Relaxed surfaces of Ga2MgSnN4 (Pmn21)

Miller indices refer to the conventional cell with roughly a = 6.6 Å, b = 5.7 Å, c = 5.3 Å. A slab's termination, or an adsorbate's site, needn't be the most stable one. Unless it was free, the lattice is the bulk crystal's, which may come from another functional.

A (110) slab (12 Ga, 6 Mg, 24 N and 6 Sn atoms), relaxed in r2SCAN+rVV10:
48
Lattice="5.3165 0 0 0 8.7137 0 0 0 26.6288" pbc="T T F"
N 0.633 1.779 7.173
Mg 2.618 1.766 7.202
N 3.395 8.682 7.496
Ga 5.192 0.194 7.77
N 0.745 5.031 8.348
Sn 0.04 3.132 8.553
N 3.272 3.126 8.659
Ga 2.549 4.864 8.668
N 0.596 8.009 9.315
Sn 2.661 8.072 9.259
Ga 0.011 6.194 9.677
N 3.388 6.184 9.679
Ga 2.653 2.443 10.464
N 0.71 2.55 10.452
N 3.241 0.616 10.831
Mg 0.024 0.652 10.838
N 0.592 5.576 11.482
Mg 2.688 5.602 11.546
Ga 0.01 3.718 11.816
N 3.371 3.676 11.79
Ga 2.662 0.018 12.611
N 0.715 0.05 12.668
Sn 0.012 6.868 12.985
N 3.252 6.908 13.043
N 0.594 3.073 13.585
Sn 2.671 3.113 13.643
Ga 0.003 1.249 14.018
N 3.373 1.218 13.96
N 0.712 6.305 14.839
Ga 2.668 6.263 14.813
Mg 0.03 4.379 15.083
N 3.251 4.405 15.147
Mg 2.682 0.615 15.791
N 0.583 0.652 15.798
N 3.368 7.431 16.177
Ga 5.311 7.538 16.165
N 0.73 3.797 16.95
Ga 2.669 3.787 16.952
N 3.254 1.972 17.313
Sn 0.003 1.909 17.37
Ga 5.207 5.117 17.961
N 0.614 6.855 17.97
Sn 2.698 6.849 18.076
N 3.403 4.95 18.281
Ga 2.534 1.073 18.858
N 0.737 1.299 19.133
Mg 5.276 8.215 19.426
N 3.292 8.202 19.456

A (010) slab (8 Ga, 4 Mg, 16 N and 4 Sn atoms), relaxed in r2SCAN+rVV10:
32
Lattice="5.3165 0 0 0 6.5771 0 0 0 23.999" pbc="T T F"
N 3.393 1.665 7.198
N 3.393 4.912 7.198
Ga 5.169 1.649 7.507
Ga 5.169 4.928 7.507
N 0.64 0 8.084
Sn 2.711 0 8.066
N 0.632 3.289 8.142
Mg 2.684 3.289 8.078
N 3.242 0 10.127
Mg 0.019 0 10.169
Sn 0.001 3.289 10.169
N 3.252 3.289 10.17
Ga 2.677 1.631 11.042
Ga 2.677 4.946 11.042
N 0.726 1.648 11.13
N 0.726 4.929 11.13
N 3.384 1.64 12.869
N 3.384 4.937 12.869
Ga 0.018 1.658 12.957
Ga 0.018 4.919 12.957
N 0.593 0 13.829
Sn 2.659 0 13.83
Mg 2.678 3.289 13.83
N 0.584 3.289 13.872
Mg 0.026 0 15.921
N 3.291 0 15.857
Sn 0.053 3.289 15.933
N 3.299 3.289 15.915
Ga 2.51 1.64 16.492
Ga 2.51 4.937 16.492
N 0.735 1.623 16.801
N 0.735 4.954 16.801

A (100) slab (8 Ga, 4 Mg, 16 N and 4 Sn atoms), relaxed in r2SCAN+rVV10 with the first 16 atoms held:
32
Lattice="5.3165 0 0 0 5.7158 0 0 0 25.8389" pbc="T T F"
Mg 0.019 0.992 10.449
N 3.243 1.009 10.449
N 0.584 4.69 10.449
Sn 2.66 4.746 10.449
Ga 2.656 1.932 12.093
N 0.71 1.982 12.102
N 3.368 3.734 12.084
Ga 5.314 3.784 12.093
Sn 0.002 0.97 13.737
N 3.242 1.026 13.737
N 0.585 4.707 13.737
Mg 2.677 4.724 13.737
Ga 2.656 1.932 15.381
N 0.71 1.982 15.372
N 3.368 3.734 15.39
Ga 5.314 3.784 15.381
N 3.25 0.97 7.214
N 0.617 4.666 7.166
Mg 2.614 4.766 7.197
Sn 5.227 0.809 7.304
Ga 2.676 1.926 8.777
N 0.727 1.995 8.75
N 3.368 3.731 8.792
Ga 5.315 3.788 8.777
N 3.274 1.008 17.023
N 0.606 4.691 17.018
Mg 0.041 0.959 17.113
Sn 2.679 4.763 17.06
Ga 2.53 2.098 18.442
Ga 5.254 3.544 18.431
N 0.75 1.945 18.742
N 3.425 3.73 18.664

A (210) slab (16 Ga, 8 Mg, 32 N and 8 Sn atoms), relaxed in r2SCAN+rVV10:
64
Lattice="5.3165 0 0 0 13.1887 0 0 0 23.8947" pbc="T T F"
N 0.737 2.556 7.168
N 0.636 5.71 7.207
Mg 2.62 5.731 7.241
N 0.733 9.114 7.257
N 0.565 12.298 7.308
Sn 2.52 12.374 7.367
Ga 2.495 2.51 7.508
Ga 2.53 9.066 7.592
Mg 0.017 0.933 8.043
Ga 0.06 4.095 8.01
N 3.413 4.065 8.095
Sn 0.045 7.38 8.1
Ga 0.028 10.661 8.097
N 3.396 10.667 8.067
N 3.285 0.876 8.183
N 3.278 7.457 8.2
N 0.599 4.071 10.022
Sn 2.665 4.141 10.045
N 0.583 10.659 10.033
N 0.713 0.902 10.062
Ga 2.645 0.866 10.115
Ga 2.648 7.422 10.116
N 0.715 7.504 10.081
Mg 2.677 10.703 10.093
N 3.386 2.434 10.937
Ga 0.02 2.48 10.951
Mg 0.041 5.805 11.004
N 3.267 5.834 11.044
Ga 0.005 9.041 10.976
N 3.369 9.003 10.977
Sn 0.013 12.402 10.973
N 3.25 12.447 11.027
N 0.609 2.435 12.85
Mg 2.699 2.464 12.891
Ga 2.679 5.789 12.944
N 0.592 9.011 12.868
Sn 2.672 9.056 12.922
Ga 2.663 12.416 12.919
N 0.711 12.454 12.918
N 0.728 5.835 12.958
N 3.373 0.765 13.814
Ga 5.307 0.847 13.779
Sn 0.007 4.128 13.85
N 3.371 7.367 13.832
Ga 5.304 7.402 13.779
Mg 0.019 10.755 13.802
N 3.258 4.198 13.873
N 3.241 10.798 13.862
N 0.62 0.812 15.695
N 0.626 7.393 15.712
Sn 2.704 0.889 15.795
N 0.755 4.203 15.799
N 0.738 10.79 15.827
Ga 2.686 10.796 15.797
Ga 2.718 4.174 15.884
Mg 2.676 7.336 15.852
Ga 5.188 12.392 16.303
Ga 5.153 5.759 16.386
Sn 5.179 9.083 16.528
N 3.224 9.16 16.586
N 3.391 12.343 16.638
Mg 5.278 2.538 16.654
N 3.294 2.559 16.687
N 3.395 5.713 16.726
